Relaxed structures: R-3m RbLuS2(0001) on Pmn21 Ag3PSe4(010)

4 cells of RbLuS2(0001) on 1 of Ag3PSe4(010), with [1-100] along [001]; the film is strained by +0.9% and −0.3% in the plane and +0.2% along its normal. The learned potential PET-MAD placed the film on the substrate, for up to three pairs of terminations. DFT then relaxed up to 6 Å on each side of the interface, with the rest of the substrate held and the rest of the film rigid, and the same atoms of each slab alone.

The interface (24 Ag, 12 Lu, 8 P, 12 Rb, 24 S and 32 Se atoms), relaxed in r2SCAN+rVV10:
112
Lattice="6.8173 0 0 0 7.9721 0 0 0 64" pbc="T T F"
Se 3.828 1.784 6.619
Se 3.832 6.195 6.618
Se 0.912 7.962 7.608
P 3.138 0.003 7.762
Ag 6.082 2.116 7.763
Ag 6.08 5.837 7.751
Ag 3.67 3.989 8.123
Se 0.799 3.983 8.651
Se 4.055 0.003 9.822
Ag 6.797 0 10.092
P 6.618 3.987 10.632
Se 4.387 3.985 10.655
Ag 3.01 1.806 11.386
Ag 3.01 6.166 11.386
Se 0.468 2.17 11.714
Se 0.468 5.802 11.714
Se 3.877 1.816 13.923
Se 3.877 6.157 13.923
Ag 6.419 2.18 14.25
Ag 6.419 5.792 14.25
Se 0.975 0 14.999
P 3.195 0 15.042
Ag 3.405 3.986 15.368
Se 0.72 3.986 15.742
Se 4.129 0 17.06
Ag 6.814 0 17.435
Se 4.384 3.986 17.804
P 6.604 3.986 17.76
Ag 3.01 1.806 18.552
Ag 3.01 6.166 18.552
Se 0.468 2.17 18.88
Se 0.468 5.802 18.88
Se 3.877 1.816 21.089
Se 3.877 6.157 21.089
Ag 6.419 2.18 21.416
Ag 6.419 5.792 21.416
Se 0.975 0 22.165
P 3.195 0 22.208
Ag 3.405 3.986 22.534
Se 0.72 3.986 22.909
Se 4.129 0 24.226
Ag 6.814 0 24.601
P 6.604 3.986 24.926
Se 4.384 3.986 24.97
Ag 3.01 1.806 25.718
Ag 3.01 6.166 25.718
Se 0.468 2.17 26.046
Se 0.468 5.802 26.046
Se 3.877 1.816 28.255
Se 3.877 6.157 28.255
Ag 6.419 2.18 28.582
Ag 6.419 5.792 28.582
Se 0.941 0 29.427
P 3.203 -0.001 29.375
Ag 3.368 3.986 29.752
Se 0.652 3.986 30.167
Se 4.162 7.965 31.397
Ag 2.484 6.032 31.949
Ag 0.159 0 32.007
Ag 2.478 1.916 31.95
P 6.532 3.983 32.249
Se 4.277 3.97 32.261
Se 0.402 2.22 33.461
Se 0.395 5.753 33.455
Rb 3.982 1.917 35.189
Rb 3.967 5.922 35.199
S 1.687 1.914 37.316
S 5.1 3.915 37.317
S 1.685 5.914 37.322
S 5.105 7.902 37.325
Lu 6.245 1.921 38.722
Lu 2.803 3.914 38.735
Lu 6.244 5.908 38.724
Lu 2.802 7.9 38.743
S 3.952 1.923 40.179
S 0.534 3.913 40.182
S 3.952 5.904 40.18
S 0.532 7.901 40.19
Rb 1.661 1.92 42.53
Rb 5.069 3.913 42.53
Rb 1.661 5.906 42.53
Rb 5.069 7.899 42.53
S 6.208 1.92 44.9
S 2.799 3.913 44.9
S 6.208 5.906 44.9
S 2.799 7.899 44.9
Lu 3.934 1.92 46.338
Lu 0.525 3.913 46.338
Lu 3.934 5.906 46.338
Lu 0.525 7.899 46.338
S 1.658 1.92 47.775
S 5.067 3.913 47.775
S 1.658 5.906 47.775
S 5.067 7.899 47.775
Rb 6.206 1.92 50.144
Rb 2.797 3.913 50.144
Rb 6.206 5.906 50.144
Rb 2.797 7.899 50.144
S 3.913 1.919 52.458
S 0.522 3.912 52.459
S 3.913 5.905 52.458
S 0.522 7.898 52.459
Lu 1.625 1.915 53.92
Lu 5.068 3.91 53.903
Lu 1.625 5.901 53.92
Lu 5.068 7.896 53.903
S 6.188 1.919 55.353
S 2.773 3.911 55.358
S 6.188 5.904 55.353
S 2.773 7.897 55.358
Rb 3.913 1.917 57.426
Rb 3.913 5.903 57.426

The strained slab of R-3m RbLuS2(0001) alone (12 Lu, 12 Rb and 24 S atoms), relaxed in r2SCAN+rVV10:
48
Lattice="6.8173 0 0 0 7.9721 0 0 0 35.84" pbc="T T F"
Rb 3.97 1.915 6.874
Rb 3.971 5.895 6.874
S 1.69 1.912 8.899
S 5.112 3.905 8.896
S 1.69 5.898 8.899
S 5.111 7.891 8.894
Lu 6.26 1.911 10.326
Lu 2.805 3.905 10.339
Lu 6.26 5.898 10.326
Lu 2.805 7.891 10.338
S 3.968 1.911 11.761
S 0.541 3.905 11.774
S 3.969 5.898 11.761
S 0.541 7.891 11.774
Rb 1.675 1.912 14.114
Rb 5.083 3.905 14.114
Rb 1.675 5.898 14.114
Rb 5.083 7.891 14.114
S 6.222 1.912 16.483
S 2.813 3.905 16.483
S 6.222 5.898 16.483
S 2.813 7.891 16.483
Lu 3.948 1.912 17.922
Lu 0.539 3.905 17.922
Lu 3.948 5.898 17.922
Lu 0.539 7.891 17.922
S 1.672 1.911 19.359
S 5.081 3.904 19.359
S 1.672 5.897 19.359
S 5.081 7.891 19.359
Rb 6.219 1.912 21.728
Rb 2.811 3.905 21.728
Rb 6.219 5.898 21.728
Rb 2.811 7.891 21.728
S 3.927 1.911 24.041
S 0.535 3.904 24.043
S 3.927 5.897 24.041
S 0.535 7.89 24.043
Lu 1.639 1.906 25.504
Lu 5.082 3.902 25.487
Lu 1.639 5.892 25.504
Lu 5.082 7.888 25.487
S 6.202 1.91 26.937
S 2.787 3.903 26.941
S 6.202 5.896 26.937
S 2.787 7.889 26.941
Rb 3.927 1.909 29.01
Rb 3.927 5.895 29.01
